Relaxed structures from a DFT study of a single Mo adatom on one layer of pseudomorphic Mo on Ta(110)

They can include metastable forms and reference structures, such as a clean host or a free molecule. Learned potentials proposed many of the starting structures, and made any amorphous part.

A clean slab (Mo16Ta48), relaxed in r2SCAN+rVV10 with the first 32 atoms held:
64
Lattice="11.4114 0 0 -3.8038 10.7588 0 0 0 22.5" pbc="T T F"
Ta 0 0 2
Ta 2.853 0 2
Ta 5.706 0 2
Ta 8.559 0 2
Ta -0.951 2.69 2
Ta 1.902 2.69 2
Ta 4.755 2.69 2
Ta 7.608 2.69 2
Ta -1.902 5.379 2
Ta 0.951 5.379 2
Ta 3.804 5.379 2
Ta 6.657 5.379 2
Ta -2.853 8.069 2
Ta 0 8.069 2
Ta 2.853 8.069 2
Ta 5.706 8.069 2
Ta 0.951 1.345 4.329
Ta 3.804 1.345 4.329
Ta 6.657 1.345 4.329
Ta 9.509 1.345 4.329
Ta 0 4.035 4.329
Ta 2.853 4.035 4.329
Ta 5.706 4.035 4.329
Ta 8.559 4.035 4.329
Ta -0.951 6.724 4.329
Ta 1.902 6.724 4.329
Ta 4.755 6.724 4.329
Ta 7.608 6.724 4.329
Ta -1.902 9.414 4.329
Ta 0.951 9.414 4.329
Ta 3.804 9.414 4.329
Ta 6.657 9.414 4.329
Ta 0 0 6.671
Ta 2.853 0 6.671
Ta 5.706 0 6.671
Ta 8.559 0 6.671
Ta -0.951 2.69 6.671
Ta 1.902 2.69 6.671
Ta 4.755 2.69 6.671
Ta 7.608 2.69 6.671
Ta -1.902 5.379 6.671
Ta 0.951 5.379 6.671
Ta 3.804 5.379 6.671
Ta 6.657 5.379 6.671
Ta -2.853 8.069 6.671
Ta 0 8.069 6.671
Ta 2.853 8.069 6.671
Ta 5.706 8.069 6.671
Mo 0.951 1.345 8.734
Mo 3.804 1.345 8.734
Mo 6.657 1.345 8.734
Mo 9.509 1.345 8.734
Mo 0 4.035 8.734
Mo 2.853 4.035 8.734
Mo 5.706 4.035 8.734
Mo 8.559 4.035 8.734
Mo -0.951 6.724 8.734
Mo 1.902 6.724 8.734
Mo 4.755 6.724 8.734
Mo 7.608 6.724 8.734
Mo -1.902 9.414 8.734
Mo 0.951 9.414 8.734
Mo 3.804 9.414 8.734
Mo 6.657 9.414 8.734

A clean slab (Mo16Ta48), relaxed in PBEsol with the first 32 atoms held:
64
Lattice="11.3674 0 0 -3.7891 10.7173 0 0 0 22.4132" pbc="T T F"
Ta 0 0 1.992
Ta 2.842 0 1.992
Ta 5.684 0 1.992
Ta 8.525 0 1.992
Ta -0.947 2.679 1.992
Ta 1.895 2.679 1.992
Ta 4.736 2.679 1.992
Ta 7.578 2.679 1.992
Ta -1.895 5.359 1.992
Ta 0.947 5.359 1.992
Ta 3.789 5.359 1.992
Ta 6.631 5.359 1.992
Ta -2.842 8.038 1.992
Ta 0 8.038 1.992
Ta 2.842 8.038 1.992
Ta 5.684 8.038 1.992
Ta 0.947 1.34 4.313
Ta 3.789 1.34 4.313
Ta 6.631 1.34 4.313
Ta 9.473 1.34 4.313
Ta 0 4.019 4.313
Ta 2.842 4.019 4.313
Ta 5.684 4.019 4.313
Ta 8.525 4.019 4.313
Ta -0.947 6.698 4.313
Ta 1.895 6.698 4.313
Ta 4.736 6.698 4.313
Ta 7.578 6.698 4.313
Ta -1.895 9.378 4.313
Ta 0.947 9.378 4.313
Ta 3.789 9.378 4.313
Ta 6.631 9.378 4.313
Ta 0 0 6.645
Ta 2.842 0 6.645
Ta 5.684 0 6.645
Ta 8.525 0 6.645
Ta -0.947 2.679 6.645
Ta 1.895 2.679 6.645
Ta 4.736 2.679 6.645
Ta 7.578 2.679 6.645
Ta -1.895 5.359 6.645
Ta 0.947 5.359 6.645
Ta 3.789 5.359 6.645
Ta 6.631 5.359 6.645
Ta -2.842 8.038 6.645
Ta 0 8.038 6.645
Ta 2.842 8.038 6.645
Ta 5.684 8.038 6.645
Mo 0.947 1.34 8.7
Mo 3.789 1.34 8.7
Mo 6.631 1.34 8.7
Mo 9.473 1.34 8.7
Mo 0 4.019 8.7
Mo 2.842 4.019 8.7
Mo 5.684 4.019 8.7
Mo 8.525 4.019 8.7
Mo -0.947 6.698 8.7
Mo 1.895 6.698 8.7
Mo 4.736 6.698 8.7
Mo 7.578 6.698 8.7
Mo -1.895 9.378 8.7
Mo 0.947 9.378 8.7
Mo 3.789 9.378 8.7
Mo 6.631 9.378 8.7

A clean slab (Mo16Ta48), relaxed in RPBE with the first 32 atoms held:
64
Lattice="11.5673 0 0 -3.8558 10.9058 0 0 0 22.8073" pbc="T T F"
Ta 0 0 2.027
Ta 2.892 0 2.027
Ta 5.784 0 2.027
Ta 8.675 0 2.027
Ta -0.964 2.726 2.027
Ta 1.928 2.726 2.027
Ta 4.82 2.726 2.027
Ta 7.712 2.726 2.027
Ta -1.928 5.453 2.027
Ta 0.964 5.453 2.027
Ta 3.856 5.453 2.027
Ta 6.748 5.453 2.027
Ta -2.892 8.179 2.027
Ta 0 8.179 2.027
Ta 2.892 8.179 2.027
Ta 5.784 8.179 2.027
Ta 0.964 1.363 4.388
Ta 3.856 1.363 4.388
Ta 6.748 1.363 4.388
Ta 9.639 1.363 4.388
Ta 0 4.09 4.388
Ta 2.892 4.09 4.388
Ta 5.784 4.09 4.388
Ta 8.675 4.09 4.388
Ta -0.964 6.816 4.388
Ta 1.928 6.816 4.388
Ta 4.82 6.816 4.388
Ta 7.712 6.816 4.388
Ta -1.928 9.543 4.388
Ta 0.964 9.543 4.388
Ta 3.856 9.543 4.388
Ta 6.748 9.543 4.388
Ta 0 0 6.764
Ta 2.892 0 6.764
Ta 5.784 0 6.764
Ta 8.675 0 6.764
Ta -0.964 2.726 6.764
Ta 1.928 2.726 6.764
Ta 4.82 2.726 6.764
Ta 7.712 2.726 6.764
Ta -1.928 5.453 6.764
Ta 0.964 5.453 6.764
Ta 3.856 5.453 6.764
Ta 6.748 5.453 6.764
Ta -2.892 8.179 6.764
Ta 0 8.179 6.764
Ta 2.892 8.179 6.764
Ta 5.784 8.179 6.764
Mo 0.964 1.363 8.838
Mo 3.856 1.363 8.838
Mo 6.748 1.363 8.838
Mo 9.639 1.363 8.838
Mo 0 4.09 8.838
Mo 2.892 4.09 8.838
Mo 5.784 4.09 8.838
Mo 8.675 4.09 8.838
Mo -0.964 6.816 8.838
Mo 1.928 6.816 8.838
Mo 4.82 6.816 8.838
Mo 7.712 6.816 8.838
Mo -1.928 9.543 8.838
Mo 0.964 9.543 8.838
Mo 3.856 9.543 8.838
Mo 6.748 9.543 8.838
